Relaxed structures from a DFT study of CH3C(C)CHC(C)CH3 adsorbed on Ru(0001) precovered with 3.9 O per nm²

They can include metastable forms and reference structures, such as a clean host or a free molecule. Learned potentials proposed many of the starting structures, and made any amorphous part.

A slab (C7H7O4Ru64), relaxed in rev-vdW-DF2 with the first 32 atoms held:
82
Lattice="10.8425 0 0 -5.4212 9.3898 0 0 0 25" pbc="T T F"
Ru 0 1.565 6
Ru 2.711 1.565 6
Ru 5.421 1.565 6
Ru 8.132 1.565 6
Ru -1.355 3.912 6
Ru 1.355 3.912 6
Ru 4.066 3.912 6
Ru 6.777 3.912 6
Ru -2.711 6.26 6
Ru 0 6.26 6
Ru 2.711 6.26 6
Ru 5.421 6.26 6
Ru -4.066 8.607 6
Ru -1.355 8.607 6
Ru 1.355 8.607 6
Ru 4.066 8.607 6
Ru 1.355 0.783 8.138
Ru 4.066 0.783 8.138
Ru 6.777 0.783 8.138
Ru 9.487 0.783 8.138
Ru 0 3.13 8.138
Ru 2.711 3.13 8.138
Ru 5.421 3.13 8.138
Ru 8.132 3.13 8.138
Ru -1.355 5.477 8.138
Ru 1.355 5.477 8.138
Ru 4.066 5.477 8.138
Ru 6.777 5.477 8.138
Ru -2.711 7.825 8.138
Ru 0 7.825 8.138
Ru 2.711 7.825 8.138
Ru 5.421 7.825 8.138
Ru 2.723 1.573 10.248
Ru 0.018 6.258 10.246
Ru 5.415 1.546 10.291
Ru 0.005 1.554 10.297
Ru 8.145 1.567 10.251
Ru -1.382 3.911 10.297
Ru 1.382 3.918 10.259
Ru 4.032 3.92 10.302
Ru 6.792 3.919 10.253
Ru -2.716 6.242 10.304
Ru 2.72 6.256 10.263
Ru 5.436 6.254 10.261
Ru -4.084 8.608 10.287
Ru -1.34 8.611 10.277
Ru 1.35 8.611 10.26
Ru 4.093 8.62 10.294
Ru -2.715 7.809 12.308
Ru 2.695 7.819 12.297
Ru 1.289 0.709 12.384
Ru 4.145 0.74 12.388
Ru 6.712 0.714 12.382
Ru 9.569 0.73 12.397
Ru -0.05 3.121 12.373
Ru 5.379 3.122 12.362
Ru 8.101 3.135 12.421
Ru -1.399 5.469 12.405
Ru 4.01 5.485 12.373
Ru 6.799 5.463 12.426
Ru -0.004 7.906 12.384
Ru 5.413 7.909 12.397
Ru 2.73 3.158 12.491
Ru 1.395 5.498 12.452
O 2.734 1.417 13.588
O 8.147 1.44 13.579
O 5.362 6.333 13.588
O 6.691 3.863 13.668
C 1.342 3.953 13.698
C 0.043 6.386 13.651
C 0.3 3.522 14.574
C -0.896 5.805 14.559
C -0.84 4.392 14.761
H -2.038 7.607 14.923
H 1.22 1.678 15.255
H -1.678 3.953 15.318
C -1.846 6.628 15.395
C 0.415 2.363 15.539
H -2.805 6.109 15.539
H -0.533 1.806 15.592
H -1.403 6.824 16.387
H 0.634 2.752 16.549

A slab (C7H7O4Ru64), relaxed in rev-vdW-DF2 with the first 32 atoms held:
82
Lattice="10.8425 0 0 -5.4212 9.3898 0 0 0 25" pbc="T T F"
Ru 0 1.565 6
Ru 2.711 1.565 6
Ru 5.421 1.565 6
Ru 8.132 1.565 6
Ru -1.355 3.912 6
Ru 1.355 3.912 6
Ru 4.066 3.912 6
Ru 6.777 3.912 6
Ru -2.711 6.26 6
Ru 0 6.26 6
Ru 2.711 6.26 6
Ru 5.421 6.26 6
Ru -4.066 8.607 6
Ru -1.355 8.607 6
Ru 1.355 8.607 6
Ru 4.066 8.607 6
Ru 1.355 0.783 8.138
Ru 4.066 0.783 8.138
Ru 6.777 0.783 8.138
Ru 9.487 0.783 8.138
Ru 0 3.13 8.138
Ru 2.711 3.13 8.138
Ru 5.421 3.13 8.138
Ru 8.132 3.13 8.138
Ru -1.355 5.477 8.138
Ru 1.355 5.477 8.138
Ru 4.066 5.477 8.138
Ru 6.777 5.477 8.138
Ru -2.711 7.825 8.138
Ru 0 7.825 8.138
Ru 2.711 7.825 8.138
Ru 5.421 7.825 8.138
Ru 2.723 1.572 10.248
Ru 0.018 6.258 10.246
Ru 5.415 1.546 10.291
Ru 0.005 1.554 10.296
Ru 8.145 1.567 10.25
Ru -1.382 3.91 10.296
Ru 1.382 3.918 10.259
Ru 4.032 3.92 10.301
Ru 6.792 3.918 10.253
Ru -2.716 6.241 10.303
Ru 2.72 6.255 10.263
Ru 5.436 6.254 10.261
Ru -4.083 8.608 10.287
Ru -1.339 8.611 10.277
Ru 1.35 8.61 10.261
Ru 4.093 8.62 10.294
Ru -2.715 7.809 12.308
Ru 2.695 7.819 12.298
Ru 1.289 0.709 12.383
Ru 4.145 0.74 12.388
Ru 6.712 0.713 12.382
Ru 9.569 0.73 12.396
Ru -0.05 3.12 12.373
Ru 5.38 3.122 12.362
Ru 8.102 3.135 12.421
Ru -1.4 5.468 12.404
Ru 4.01 5.485 12.373
Ru 6.799 5.463 12.426
Ru -0.004 7.905 12.385
Ru 5.413 7.908 12.397
Ru 2.73 3.158 12.491
Ru 1.395 5.498 12.453
O 2.735 1.416 13.588
O 8.147 1.44 13.578
O 5.362 6.332 13.588
O 6.692 3.863 13.668
C 1.343 3.952 13.698
C 0.04 6.383 13.652
C 0.304 3.519 14.574
C -0.897 5.799 14.559
C -0.837 4.386 14.761
H -2.057 7.592 14.918
H 1.225 1.673 15.247
H -1.675 3.945 15.316
C -1.851 6.618 15.395
C 0.423 2.359 15.537
H -2.803 6.089 15.547
H -0.526 1.804 15.595
H -1.404 6.825 16.382
H 0.651 2.746 16.545

A slab (C7H7O4Ru64), relaxed in rev-vdW-DF2 with the first 32 atoms held:
82
Lattice="10.8425 0 0 -5.4212 9.3898 0 0 0 25" pbc="T T F"
Ru 0 1.565 6
Ru 2.711 1.565 6
Ru 5.421 1.565 6
Ru 8.132 1.565 6
Ru -1.355 3.912 6
Ru 1.355 3.912 6
Ru 4.066 3.912 6
Ru 6.777 3.912 6
Ru -2.711 6.26 6
Ru 0 6.26 6
Ru 2.711 6.26 6
Ru 5.421 6.26 6
Ru -4.066 8.607 6
Ru -1.355 8.607 6
Ru 1.355 8.607 6
Ru 4.066 8.607 6
Ru 1.355 0.783 8.138
Ru 4.066 0.783 8.138
Ru 6.777 0.783 8.138
Ru 9.487 0.783 8.138
Ru 0 3.13 8.138
Ru 2.711 3.13 8.138
Ru 5.421 3.13 8.138
Ru 8.132 3.13 8.138
Ru -1.355 5.477 8.138
Ru 1.355 5.477 8.138
Ru 4.066 5.477 8.138
Ru 6.777 5.477 8.138
Ru -2.711 7.825 8.138
Ru 0 7.825 8.138
Ru 2.711 7.825 8.138
Ru 5.421 7.825 8.138
Ru 6.789 3.905 10.237
Ru -4.061 8.605 10.248
Ru 1.374 8.605 10.245
Ru 0.02 1.567 10.273
Ru 2.693 1.568 10.286
Ru 5.436 1.585 10.289
Ru 8.112 1.583 10.282
Ru -1.35 3.901 10.253
Ru 1.348 3.894 10.279
Ru 4.083 3.911 10.252
Ru -2.692 6.274 10.304
Ru 0.004 6.273 10.299
Ru 2.729 6.281 10.257
Ru 5.423 6.279 10.277
Ru -1.362 8.592 10.292
Ru 4.066 8.575 10.286
Ru 4.07 0.807 12.305
Ru 9.461 0.777 12.298
Ru 1.318 0.833 12.37
Ru 6.772 0.822 12.365
Ru 0.026 3.066 12.372
Ru 2.644 3.078 12.394
Ru 8.121 3.079 12.443
Ru 1.323 5.448 12.379
Ru 6.768 5.479 12.366
Ru -1.333 5.575 12.396
Ru -2.643 7.775 12.403
Ru -0.101 7.816 12.388
Ru 5.398 7.801 12.383
Ru 5.46 3.099 12.456
Ru 4.074 5.504 12.45
Ru 2.751 7.844 12.494
C 4.072 3.89 13.641
O -1.263 3.956 13.582
O -4.04 8.609 13.569
O 1.241 8.693 13.606
O 6.823 3.97 13.671
C 2.735 6.253 13.703
C 3.115 3.393 14.57
C 1.824 5.613 14.6
C 1.954 4.196 14.799
H 4.102 1.511 14.972
H 0.728 7.371 15.256
C 3.342 2.17 15.425
H 1.145 3.725 15.372
H 2.413 1.597 15.559
H -0.068 5.809 15.622
C 0.898 6.332 15.554
H 3.714 2.469 16.42
H 1.35 6.336 16.561

A slab (C7H7O4Ru64), relaxed in rev-vdW-DF2 with the first 32 atoms held:
82
Lattice="10.8425 0 0 -5.4212 9.3898 0 0 0 25" pbc="T T F"
Ru 0 1.565 6
Ru 2.711 1.565 6
Ru 5.421 1.565 6
Ru 8.132 1.565 6
Ru -1.355 3.912 6
Ru 1.355 3.912 6
Ru 4.066 3.912 6
Ru 6.777 3.912 6
Ru -2.711 6.26 6
Ru 0 6.26 6
Ru 2.711 6.26 6
Ru 5.421 6.26 6
Ru -4.066 8.607 6
Ru -1.355 8.607 6
Ru 1.355 8.607 6
Ru 4.066 8.607 6
Ru 1.355 0.783 8.138
Ru 4.066 0.783 8.138
Ru 6.777 0.783 8.138
Ru 9.487 0.783 8.138
Ru 0 3.13 8.138
Ru 2.711 3.13 8.138
Ru 5.421 3.13 8.138
Ru 8.132 3.13 8.138
Ru -1.355 5.477 8.138
Ru 1.355 5.477 8.138
Ru 4.066 5.477 8.138
Ru 6.777 5.477 8.138
Ru -2.711 7.825 8.138
Ru 0 7.825 8.138
Ru 2.711 7.825 8.138
Ru 5.421 7.825 8.138
Ru 1.366 3.901 10.243
Ru 4.069 3.896 10.249
Ru 6.775 3.901 10.243
Ru -2.726 6.26 10.244
Ru 0.023 6.262 10.244
Ru 4.071 8.603 10.244
Ru -0.018 1.563 10.288
Ru 2.718 1.578 10.274
Ru 5.414 1.581 10.275
Ru 8.156 1.565 10.289
Ru -1.353 3.902 10.287
Ru 2.689 6.266 10.3
Ru 5.448 6.258 10.299
Ru -4.074 8.599 10.278
Ru -1.349 8.593 10.278
Ru 1.374 8.598 10.275
Ru 1.411 0.786 12.308
Ru 4.065 0.765 12.329
Ru 6.726 0.783 12.305
Ru 9.486 0.868 12.405
Ru -0.068 3.089 12.397
Ru 2.734 3.092 12.433
Ru 5.401 3.094 12.433
Ru 8.211 3.084 12.402
Ru -1.354 5.538 12.426
Ru 4.067 5.493 12.368
Ru 2.685 7.796 12.38
Ru 5.454 7.791 12.379
Ru -2.741 7.903 12.372
Ru 0.039 7.9 12.373
Ru 1.34 5.525 12.46
Ru 6.794 5.521 12.456
O 1.292 3.834 13.615
O 6.854 3.829 13.613
O 4.074 8.621 13.566
O 4.069 3.99 13.657
C -2.681 6.323 13.713
C -0.029 6.322 13.717
C -2.606 6.717 15.069
C -0.108 6.717 15.07
H 1.95 7.355 15.272
H 6.218 7.463 15.298
C -1.359 6.896 15.688
C -3.875 6.888 15.861
C 1.156 6.882 15.87
H 6.524 5.898 16.061
H 1.532 5.889 16.169
H -1.359 7.227 16.731
H -3.685 7.389 16.82
H 0.984 7.478 16.776
